Relaxed structures: Fm-3m TiN(100) on P-3m1 MgAl2C2(0001)

8 cells of TiN(100) on 7 of MgAl2C2(0001), with [01-1] along [1-100]; the film is strained by −1.6% and −2.6% in the plane and +0.9% along its normal. The learned potential PET-MAD placed the film on the substrate, for up to three pairs of terminations. DFT then relaxed up to 6 Å on each side of the interface, with the rest of the substrate held and the rest of the film rigid, and the same atoms of each slab alone.

The interface (56 Al, 56 C, 28 Mg, 48 N and 48 Ti atoms), relaxed in r2SCAN+rVV10:
236
Lattice="0 5.8304 0 -11.7817 -2.9152 0 0 0 48" pbc="T T F"
Al -10.099 -1.94 6.864
Al -8.416 0.975 6.864
Al -5.05 0.975 6.864
Al -1.684 0.975 6.864
Al -6.733 3.89 6.864
Al -3.367 3.89 6.864
Al -0.001 3.891 6.864
C -8.416 -0.969 7.295
C -5.05 -0.969 7.295
C -10.099 1.946 7.295
C -6.733 1.946 7.295
C -3.367 1.946 7.295
C 0 1.946 7.295
C -1.683 4.861 7.295
Mg -10.098 0.004 8.88
Mg -6.731 0.004 8.88
Mg -3.365 0.004 8.88
Mg 0.001 0.004 8.88
Mg -8.415 2.919 8.88
Mg -5.048 2.919 8.88
Mg -1.682 2.919 8.88
C -10.098 -1.942 10.437
C -8.415 0.973 10.437
C -5.049 0.973 10.437
C -1.682 0.973 10.437
C -6.732 3.888 10.437
C -3.365 3.888 10.437
C 0.001 3.888 10.437
Al -8.416 -0.971 10.898
Al -5.05 -0.971 10.898
Al -10.099 1.944 10.898
Al -6.733 1.944 10.898
Al -3.367 1.945 10.898
Al -0.001 1.944 10.898
Al -1.684 4.86 10.898
Al -10.099 -1.944 12.629
Al -8.415 0.972 12.629
Al -5.049 0.972 12.629
Al -1.683 0.972 12.629
Al -6.732 3.887 12.629
Al -3.366 3.887 12.629
Al 0 3.887 12.629
C -8.415 -0.972 13.094
C -5.049 -0.972 13.094
C -10.099 1.943 13.094
C -6.732 1.944 13.094
C -3.366 1.944 13.094
C 0 1.944 13.094
C -1.683 4.859 13.094
Mg -10.099 0 14.647
Mg -6.732 0 14.647
Mg -3.366 0 14.647
Mg 0 0 14.647
Mg -8.415 2.915 14.647
Mg -5.049 2.915 14.647
Mg -1.683 2.915 14.647
C -10.099 -1.944 16.201
C -8.415 0.972 16.201
C -5.049 0.972 16.201
C -1.683 0.972 16.201
C -6.732 3.887 16.201
C -3.366 3.887 16.201
C 0 3.887 16.201
Al -8.415 -0.972 16.665
Al -5.049 -0.972 16.665
Al -10.099 1.943 16.665
Al -6.732 1.944 16.665
Al -3.366 1.944 16.665
Al 0 1.944 16.665
Al -1.683 4.859 16.665
Al -10.099 -1.944 18.39
Al -8.415 0.972 18.39
Al -5.049 0.972 18.39
Al -1.683 0.972 18.39
Al -6.732 3.887 18.39
Al -3.366 3.887 18.39
Al 0 3.887 18.39
C -8.415 -0.972 18.854
C -5.049 -0.972 18.854
C -10.099 1.943 18.854
C -6.732 1.944 18.854
C -3.366 1.944 18.854
C 0 1.944 18.854
C -1.683 4.859 18.854
Mg -10.099 0 20.408
Mg -6.732 0 20.408
Mg -3.366 0 20.408
Mg 0 0 20.408
Mg -8.415 2.915 20.408
Mg -5.049 2.915 20.408
Mg -1.683 2.915 20.408
C -10.099 -1.944 21.961
C -8.415 0.972 21.961
C -5.049 0.972 21.961
C -1.683 0.972 21.961
C -6.732 3.887 21.961
C -3.366 3.887 21.961
C 0 3.887 21.961
Al -8.415 -0.972 22.426
Al -5.049 -0.972 22.426
Al -10.099 1.943 22.426
Al -6.732 1.944 22.426
Al -3.366 1.944 22.426
Al 0 1.944 22.426
Al -1.683 4.859 22.426
Al -10.092 -1.956 24.157
Al -8.419 0.981 24.159
Al -5.057 0.974 24.158
Al -1.689 0.958 24.157
Al -6.725 3.89 24.158
Al -3.363 3.897 24.159
Al 0 3.898 24.16
C -8.418 -0.97 24.62
C -5.051 -0.967 24.617
C -10.097 1.941 24.617
C -6.73 1.948 24.618
C -3.363 1.945 24.62
C 0 1.939 24.619
C -1.684 4.856 24.617
Mg -10.14 -0.03 26.144
Mg -1.649 2.883 26.142
Mg -11.775 -2.867 26.211
Mg -6.825 0.01 26.189
Mg -3.465 0.032 26.215
Mg -8.313 2.945 26.213
Mg -4.962 2.921 26.186
C -11.777 0.985 27.623
C -8.318 0.996 27.708
C -3.459 3.911 27.7
C -10.153 -1.931 27.823
C -4.941 0.993 27.774
C -1.639 0.984 27.827
C -6.845 3.909 27.769
Al -10.041 1.96 28.087
Al -1.73 4.874 28.078
Al -5.188 -0.919 28.21
Al -6.594 1.999 28.221
Al -8.516 -0.902 28.271
Al -3.276 2.014 28.274
Al -0.006 2.024 28.286
N -8.838 -0.729 30.318
N -5.875 -0.724 30.345
N -5.951 2.19 30.338
N -2.987 2.186 30.317
N -0.022 2.186 30.313
Ti -10.308 -2.201 30.411
N -2.956 -0.709 30.444
Ti -1.514 0.713 30.407
N -8.873 2.204 30.436
Ti -7.459 0.749 30.53
Ti -4.494 0.74 30.471
Ti -7.329 3.656 30.475
Ti -4.369 3.664 30.537
N -0.024 5.123 30.463
Ti -10.366 0.748 30.571
Ti -1.47 3.663 30.573
N -10.33 -2.171 32.53
Ti -8.851 -0.728 32.545
Ti -5.9 -0.718 32.536
N -4.445 0.741 32.539
N -1.497 0.744 32.53
Ti -8.871 2.211 32.55
Ti -5.927 2.196 32.534
Ti -2.974 2.187 32.547
N -7.382 3.656 32.539
Ti -2.959 -0.703 32.554
N -10.332 0.741 32.56
N -7.389 0.741 32.55
Ti -0.021 2.183 32.558
N -4.438 3.656 32.552
N -1.495 3.657 32.56
Ti -0.025 5.134 32.559
Ti -10.331 -2.163 34.647
Ti -10.333 0.738 34.635
Ti -7.389 0.741 34.629
Ti -4.444 0.747 34.635
Ti -1.495 0.752 34.648
Ti -7.383 3.662 34.634
Ti -4.439 3.656 34.63
Ti -1.494 3.654 34.636
N -8.859 -0.714 34.689
N -5.914 -0.712 34.689
N -2.969 -0.712 34.7
N -8.858 2.204 34.699
N -5.913 2.203 34.689
N -2.968 2.201 34.69
N -0.022 2.201 34.692
N -0.022 5.119 34.704
N -10.331 -2.172 36.788
Ti -8.859 -0.713 36.821
Ti -5.914 -0.713 36.821
Ti -2.968 -0.713 36.821
N -10.331 0.743 36.788
N -7.385 0.743 36.788
N -4.44 0.743 36.788
N -1.495 0.743 36.788
Ti -8.859 2.202 36.821
Ti -5.914 2.202 36.821
Ti -2.968 2.202 36.821
Ti -0.023 2.202 36.821
N -7.385 3.659 36.788
N -4.44 3.659 36.788
N -1.495 3.659 36.788
Ti -0.023 5.118 36.821
Ti -10.334 -2.172 38.91
N -8.86 -0.715 38.933
N -5.914 -0.715 38.933
N -2.969 -0.715 38.933
Ti -10.334 0.743 38.91
Ti -7.389 0.743 38.91
Ti -4.444 0.743 38.91
Ti -1.498 0.743 38.91
N -8.86 2.2 38.933
N -5.914 2.2 38.933
N -2.969 2.2 38.933
N -0.023 2.2 38.933
Ti -7.389 3.658 38.91
Ti -4.444 3.658 38.91
Ti -1.498 3.658 38.91
N -0.023 5.116 38.933
Ti -8.859 -0.715 40.934
Ti -5.914 -0.715 40.934
Ti -2.969 -0.715 40.934
Ti -8.859 2.2 40.934
Ti -5.914 2.2 40.934
Ti -2.969 2.2 40.934
Ti -0.023 2.2 40.934
Ti -0.023 5.115 40.934
N -10.332 -2.171 41.141
N -10.332 0.744 41.141
N -7.386 0.744 41.141
N -4.441 0.744 41.141
N -1.495 0.744 41.141
N -7.386 3.659 41.141
N -4.441 3.659 41.141
N -1.495 3.659 41.141

The strained slab of Fm-3m TiN(100) alone (48 N and 48 Ti atoms), relaxed in r2SCAN+rVV10:
96
Lattice="0 5.8304 0 -11.7817 -2.9152 0 0 0 24" pbc="T T F"
N -8.859 -0.715 6.62
N -5.914 -0.715 6.62
N -2.969 -0.715 6.62
N -8.859 2.2 6.62
N -5.914 2.2 6.62
N -2.969 2.2 6.62
N -0.023 2.201 6.62
N -0.023 5.116 6.62
Ti -10.332 -2.172 6.81
Ti -10.332 0.743 6.81
Ti -7.387 0.743 6.81
Ti -4.441 0.743 6.81
Ti -1.496 0.743 6.81
Ti -7.387 3.658 6.81
Ti -4.441 3.658 6.81
Ti -1.496 3.658 6.81
N -10.332 -2.172 8.794
Ti -8.86 -0.715 8.839
Ti -5.914 -0.715 8.839
Ti -2.968 -0.715 8.839
N -10.332 0.743 8.794
N -7.387 0.743 8.794
N -4.441 0.743 8.794
N -1.496 0.743 8.794
Ti -8.859 2.201 8.839
Ti -5.914 2.201 8.839
Ti -2.969 2.201 8.839
Ti -0.023 2.201 8.839
N -7.387 3.658 8.794
N -4.441 3.658 8.794
N -1.496 3.658 8.794
Ti -0.023 5.116 8.839
Ti -10.332 -2.172 10.89
Ti -10.331 0.743 10.89
Ti -7.386 0.743 10.89
Ti -4.441 0.743 10.89
Ti -1.495 0.743 10.89
Ti -7.386 3.658 10.89
Ti -4.441 3.658 10.89
Ti -1.495 3.658 10.89
N -8.859 -0.715 10.966
N -5.913 -0.715 10.966
N -2.968 -0.715 10.966
N -8.859 2.201 10.966
N -5.913 2.2 10.966
N -2.968 2.201 10.966
N -0.022 2.201 10.966
N -0.022 5.116 10.966
N -10.331 -2.173 13.051
Ti -8.86 -0.714 13.084
Ti -5.914 -0.714 13.084
Ti -2.969 -0.714 13.084
N -10.331 0.743 13.051
N -7.386 0.742 13.051
N -4.44 0.743 13.051
N -1.495 0.743 13.051
Ti -8.86 2.202 13.084
Ti -5.914 2.201 13.084
Ti -2.969 2.201 13.084
Ti -0.023 2.202 13.084
N -7.386 3.658 13.051
N -4.44 3.658 13.051
N -1.495 3.658 13.051
Ti -0.023 5.117 13.084
Ti -10.335 -2.173 15.173
N -8.86 -0.716 15.196
N -5.914 -0.716 15.196
N -2.969 -0.716 15.196
Ti -10.335 0.742 15.173
Ti -7.389 0.742 15.173
Ti -4.444 0.742 15.173
Ti -1.498 0.742 15.173
N -8.86 2.2 15.196
N -5.914 2.2 15.196
N -2.969 2.199 15.196
N -0.024 2.2 15.196
Ti -7.389 3.657 15.173
Ti -4.444 3.657 15.173
Ti -1.498 3.657 15.173
N -0.024 5.115 15.196
Ti -8.86 -0.716 17.197
Ti -5.914 -0.716 17.197
Ti -2.969 -0.716 17.197
Ti -8.86 2.199 17.197
Ti -5.914 2.199 17.197
Ti -2.969 2.199 17.197
Ti -0.023 2.199 17.197
Ti -0.023 5.114 17.197
N -10.332 -2.172 17.405
N -10.332 0.743 17.405
N -7.386 0.743 17.405
N -4.441 0.743 17.405
N -1.496 0.743 17.405
N -7.386 3.659 17.405
N -4.441 3.659 17.405
N -1.496 3.659 17.405
